Relaxed crystal structures

Ag3NSeO3 (R3c), relaxed in r2SCAN:
{"group": "R3c", "cell": {"a": 8.459, "c": 11.563}, "sites": [["Ag", "18b", 0.061, 0.2615, 0], ["N", "6a", 0, 0, 0.068], ["Se", "6a", 0, 0, 0.2173], ["O", "18b", 0.0733, 0.2087, 0.2724]]}

Th5O8Se2 (I4/mmm), relaxed in r2SCAN:
{"group": "I4/mmm", "cell": {"a": 3.982, "c": 31.15}, "sites": [["Th", "2a", 0, 0, 0], ["Th", "4e", 0, 0, 0.4103], ["Th", "4e", 0, 0, 0.178], ["O", "8g", 0, 0.5, 0.0448], ["O", "8g", 0, 0.5, 0.134], ["Se", "4e", 0, 0, 0.2818]]}

YAgOSe (P4/nmm), relaxed in r2SCAN:
{"group": "P4/nmm", "origin": 2, "cell": {"a": 3.939, "c": 9.428}, "sites": [["Y", "2c", 0.25, 0.25, 0.1155], ["Ag", "2b", 0.75, 0.25, 0.5], ["Se", "2c", 0.25, 0.25, 0.7091], ["O", "2a", 0.75, 0.25, 0]]}

LaTiO3Se (C2/m), relaxed in PBE:
{"group": "C2/m", "cell": {"a": 9.982, "b": 3.977, "c": 10.802, "beta": 104.07}, "sites": [["La", "4i", 0.115, 0, 0.2162], ["Ti", "4i", 0.8443, 0, 0.4413], ["O", "4i", 0.008, 0, 0.386], ["O", "4i", 0.7232, 0, 0.279], ["O", "4i", 0.3, 0, 0.4459], ["Se", "4i", 0.3903, 0, 0.0292]]}

Zr5O8Se2 (I-4m2), relaxed in r2SCAN:
{"group": "I-4m2", "cell": {"a": 3.618, "c": 28.91}, "sites": [["Zr", "2a", 0, 0, 0], ["Zr", "4e", 0, 0, 0.4121], ["Zr", "4e", 0, 0, 0.1749], ["O", "4f", 0, 0.5, 0.0457], ["O", "4f", 0, 0.5, 0.9578], ["O", "4f", 0, 0.5, 0.1328], ["O", "4f", 0, 0.5, 0.8696], ["Se", "4e", 0, 0, 0.2816]]}

La4Cu6O4Se5 (I4/mmm), relaxed in r2SCAN:
{"group": "I4/mmm", "cell": {"a": 4.058, "c": 41.121}, "sites": [["La", "4e", 0, 0, 0.1128], ["La", "4e", 0, 0, 0.3271], ["Cu", "8g", 0, 0.5, 0.0366], ["Cu", "4d", 0, 0.5, 0.25], ["O", "8g", 0, 0.5, 0.1428], ["Se", "2a", 0, 0, 0], ["Se", "4e", 0, 0, 0.4288], ["Se", "4e", 0, 0, 0.2142]]}

LaAuOSe (Cmme), relaxed in r2SCAN:
{"group": "Cmme", "cell": {"a": 5.914, "b": 5.89, "c": 9.539}, "sites": [["La", "4g", 0, 0.25, 0.1252], ["Au", "4d", 0, 0, 0.5], ["Se", "4g", 0, 0.25, 0.7105], ["O", "4a", 0.25, 0, 0]]}

La4Ag6O4Se5 (I4/mmm), relaxed in PBE:
{"group": "I4/mmm", "cell": {"a": 4.168, "c": 44.994}, "sites": [["Ag", "4d", 0, 0.5, 0.25], ["Ag", "8g", 0, 0.5, 0.0416], ["La", "4e", 0, 0, 0.1191], ["La", "4e", 0, 0, 0.3277], ["O", "8g", 0, 0.5, 0.1457], ["Se", "2a", 0, 0, 0], ["Se", "4e", 0, 0, 0.2089], ["Se", "4e", 0, 0, 0.4177]]}

La4Ag6O4Se5 (I4/mmm), relaxed in r2SCAN:
{"group": "I4/mmm", "cell": {"a": 4.144, "c": 44.897}, "sites": [["Ag", "4d", 0, 0.5, 0.25], ["Ag", "8g", 0, 0.5, 0.0413], ["La", "4e", 0, 0, 0.1188], ["La", "4e", 0, 0, 0.3278], ["O", "8g", 0, 0.5, 0.1455], ["Se", "2a", 0, 0, 0], ["Se", "4e", 0, 0, 0.209], ["Se", "4e", 0, 0, 0.4181]]}
